Relaxed structures: amorphous Bi70Ti30 oxide

A learned potential made each cell by melting and quenching, and DFT then relaxed it at 0 K.

A cell of the glass, with its volume free (Bi26O61Ti11), relaxed in r2SCAN+rVV10:
98
Lattice="11.4238 0 0 0 11.4238 0 0 0 11.4238" pbc="T T T"
O 5.882 6.75 0.374
Bi 9.628 11.063 0.424
Bi 9.346 4.229 0.533
O 10.902 6.107 0.54
O 10.304 2.174 0.634
O 3.831 5.089 0.596
O 4.336 9.338 0.679
Bi 2.967 2.348 0.882
Ti 5.87 4.809 0.939
O 10.298 8.903 1.041
Bi 8.366 7.891 1.091
O 4.449 0.678 1.235
O 5.407 3.035 1.33
O 7.92 9.997 1.525
O 1.568 7.535 1.614
Bi 3.951 7.262 1.694
O 7.569 5.082 1.773
Bi 0.914 5.43 2.032
Ti 4.303 10.405 2.264
O 10.55 4.163 2.438
O 10.101 0.061 2.595
O 7.509 1.535 2.604
Ti 5.726 1.6 2.587
Bi 11.141 2 2.701
O 5.334 5.486 2.801
O 5.025 8.713 3.064
O 2.733 10.481 3.075
O 7.954 7.392 3.191
O 5.547 11.286 3.348
Ti 7.032 5.801 3.484
Bi 8.14 10.885 3.493
Bi 0.366 9.559 3.587
O 5.18 2.609 3.995
O 0.377 6.286 3.991
O 3.234 6.944 4.341
O 9.953 2.258 4.454
O 7.964 4.592 4.496
O 9.777 9.347 4.506
O 0.637 11.398 4.715
Bi 2.788 0.743 4.88
Bi 7.64 2.484 5.122
O 6.17 6.62 5.113
Bi 4.849 8.305 5.1
Bi 4.572 4.371 5.162
Ti 1.663 6.613 5.213
O 6.957 9.335 5.272
Bi 8.558 7.804 5.421
O 1.232 8.607 5.355
Bi 10.257 4.467 5.499
O 1.361 2.289 5.556
O 2.318 4.863 5.717
O 8.664 0.127 6.337
O 6.04 0.594 6.254
Bi 11.054 1.189 6.28
O 3.774 2.662 6.523
O 6.148 3.563 6.502
O 3.18 11.016 6.562
O 8.947 3.185 6.721
Ti 7.247 10.583 6.685
Ti 2.027 3.45 7.093
O 9.569 5.83 7.146
O 1.018 6.749 7.083
O 0.139 3.847 7.222
Bi 0.121 8.958 7.249
Ti 5.343 1.87 7.339
O 8.429 8.923 7.336
O 0.462 11.072 7.706
Bi 7.831 4.468 8.229
O 1.76 1.969 8.327
Bi 2.963 7.129 8.304
O 2.509 4.626 8.445
O 6.99 10.752 8.51
Bi 2.514 11.31 8.542
O 6.934 2.283 8.559
O 1.771 8.915 8.591
Bi 11.096 5.524 8.672
O 4.646 1.034 8.76
Bi 8.638 0.677 8.914
O 7.428 6.807 8.994
Ti 8.6 8.5 9.116
O 4.858 8.457 9.301
O 4.703 5.715 9.475
O 10.09 7.532 9.472
O 9.57 4.104 9.554
O 9.434 10.111 9.633
Ti 5.903 7.016 9.939
Bi 0.395 2.285 10.113
O 2.201 6.565 10.211
Ti 3.135 4.791 10.3
Bi 5.608 10.149 10.424
O 3.807 2.977 10.45
Bi 5.934 2.131 10.57
O 7.229 8.741 10.568
O 6.749 4.173 10.801
O 7.834 0.663 10.907
O 1.423 3.917 11.041
O 1.658 1.018 11.237
Bi 0.457 7.961 11.212

A cell of the glass, with its volume free (Bi26O61Ti11), relaxed in r2SCAN+rVV10:
98
Lattice="11.5609 0 0 0 11.5609 0 0 0 11.5609" pbc="T T T"
Bi 2.215 2.047 0.139
O 3.703 3.608 0.188
O 4.09 6.241 0.195
O 6.433 4.551 0.524
O 4.151 9.087 0.471
O 6.44 7.59 0.739
O 6.415 1.825 0.792
O 0.443 7.193 1.014
O 11.121 9.87 1.069
Bi 2.067 5.714 1.166
O 7.813 10.262 1.225
Ti 10.9 2.987 1.561
O 9.023 3.183 1.785
Ti 7.201 3.389 1.819
O 9.303 7.272 1.777
Bi 9.68 11.372 1.776
Ti 10.887 8.157 2.012
O 11.443 1.401 2.101
O 0.493 4.182 2.256
Bi 3.031 9.321 2.261
O 3.517 1.573 2.399
Bi 5.495 0.731 2.46
O 2.946 7.254 2.648
Bi 7.607 8.562 2.587
Bi 5.012 6.257 2.769
O 7.223 4.899 2.974
O 3.57 4.642 3.101
O 5 9.278 3.126
O 9.631 9.581 3.144
O 6.479 2.395 3.284
Bi 2.555 2.928 3.74
O 0.092 7.943 3.711
Bi 9.258 5.377 3.855
O 8.542 7.259 4.474
O 3.068 9.439 4.834
O 5.412 6.503 4.861
O 6.912 9.29 4.986
Ti 5.077 9.711 4.963
O 5.171 11.531 4.963
Bi 6.131 4.005 5.137
Bi 1.386 6.752 5.154
Bi 10.316 9.222 5.195
O 0.389 10.767 5.249
O 3.884 2.774 5.427
O 11.137 5.704 5.488
O 9.4 11.321 5.503
O 8.23 4.685 5.623
Bi 10.914 1.208 5.859
Ti 1.954 10.174 6.04
Bi 7.072 7.419 6.064
O 2.765 0.309 6.24
Ti 4.573 1.278 6.247
O 6.348 2.078 6.314
O 0.922 8.373 6.412
O 5 8.96 6.743
Bi 7.806 0.226 7.003
O 9.267 1.82 7.16
O 5.91 4.747 7.214
O 9.135 7.641 7.193
Bi 9.996 5.501 7.369
O 2.167 5.633 7.419
O 0.117 0.852 7.811
Bi 4.419 6.193 7.856
O 4.612 1.036 8.047
O 2.298 9.899 7.952
Bi 7.379 3.392 8.258
O 8.647 10.104 8.336
Bi 2.233 0.713 8.632
Bi 4.538 9.807 8.621
O 11.462 4.273 8.707
Ti 9.613 8.553 8.75
Ti 1.849 4.551 8.945
O 10.758 6.895 8.987
Bi 1.435 8.113 8.97
O 7.657 1.198 9.108
O 11.16 9.545 9.167
O 3.74 4.836 9.312
O 3.749 7.934 9.383
Bi 10.376 1.56 9.549
O 2.012 2.779 9.494
O 8.749 4.768 9.491
O 5.809 3.249 9.807
O 5.941 6.171 9.932
O 6.076 8.918 9.905
Bi 5.667 1.224 10.301
O 0.698 0.471 10.414
O 1.441 5.588 10.418
O 8.762 8.32 10.362
Bi 10.778 5.255 10.539
Bi 7.774 10.277 10.511
O 3.521 0.722 10.784
O 1.58 9.364 10.813
Ti 0.104 10.322 10.817
Ti 4.863 4.647 10.876
O 9.797 11.411 10.979
Bi 7.719 6.22 11.148
Ti 4.978 7.834 11.089
O 11.096 3.042 11.287

A cell of the glass, with its volume free (Bi26O61Ti11), relaxed in r2SCAN+rVV10:
98
Lattice="11.3028 0 0 0 11.3028 0 0 0 11.3028" pbc="T T T"
O 6.552 5.005 0.079
Ti 10.526 7.2 0.128
O 2.245 9.874 0.055
Ti 1.35 2.136 0.198
O 10.426 9.057 0.547
Bi 3.076 7.894 0.626
O 1.31 4.093 0.672
O 5.813 2.125 0.838
Bi 4.702 4.219 0.957
Bi 8.13 10.102 1.018
O 10.385 2.685 1.364
Bi 4.688 0.424 1.531
Bi 0.644 10.328 1.518
O 9.38 0.337 1.682
Ti 10.919 4.592 1.652
O 8.867 4.73 1.693
O 4.342 6.236 1.834
O 10.803 6.463 1.788
O 1.756 1.573 1.922
O 4.713 9.095 1.915
Bi 7.844 2.806 2.09
Bi 7.424 6.441 2.157
O 1.835 8.333 2.284
O 6.534 10.958 2.363
O 6.355 4.333 2.794
O 7.753 8.756 2.753
Ti 5.9 9.277 3.196
O 0.263 4.154 3.292
O 3.838 4.131 3.539
O 4.84 1.398 3.637
Ti 4.208 6.026 3.646
Bi 10.134 1.129 3.817
Bi 1.884 2.597 3.814
O 5.696 7.382 3.916
O 0.051 9.499 3.877
O 8.61 2.555 4.135
Ti 1.259 8.005 4.056
O 8.205 6.408 4.221
O 2.436 0.285 4.338
O 2.686 6.647 4.301
Bi 5.58 3.293 4.686
O 11.218 7.02 4.749
O 5.107 10.079 4.698
Bi 9.558 8.793 4.837
O 9.071 10.969 4.907
Ti 4.053 0.374 5.038
Bi 10.055 5.055 5.281
O 5.058 5.454 5.325
O 0.334 1.999 5.445
Ti 6.718 6.44 5.37
O 1.989 8.724 5.666
O 4.027 2.067 6.019
O 7.337 4.809 6.128
Bi 2.599 4.881 6.259
Bi 1.162 10.836 6.285
Bi 4.067 8.633 6.46
O 0.526 5.088 6.642
O 6.704 7.65 6.673
O 10.597 9.247 6.747
O 3.468 10.717 6.706
O 9.596 6.706 6.814
Bi 8.071 0.177 6.969
O 9.502 3.672 7.044
Bi 0.345 7.484 7.421
Ti 7.835 3.893 7.602
O 3.261 6.446 7.559
O 10.115 0.612 7.741
Bi 0.102 2.507 7.689
O 7.428 2.144 7.808
O 1.762 0.989 7.98
O 2.413 3.686 8.054
Bi 3.859 2.191 8.205
O 5.341 3.951 8.198
O 8.365 9.666 8.333
O 6.102 11.223 8.309
Bi 8.375 7.335 8.426
O 1.222 9.635 8.387
O 4.153 8.895 8.75
Bi 4.901 5.862 8.911
O 8.054 5.077 9.048
Bi 10.385 10.198 9.191
O 10.367 7.75 9.291
Bi 6.144 9.507 9.447
Bi 2.794 10.662 9.35
Bi 6.726 1.554 10.013
Bi 1.319 5.069 10.046
O 11.188 2.632 10.124
O 8.608 0.478 10.38
O 3.559 5.281 10.432
O 2.844 1.977 10.623
O 8.467 3.02 10.848
Ti 8.433 4.944 10.881
O 10.385 5.205 10.879
O 1.144 7.026 10.96
O 5.742 10.959 10.958
O 0.234 0.504 11.174
Ti 9.926 1.72 11.166
O 8.579 6.907 11.293
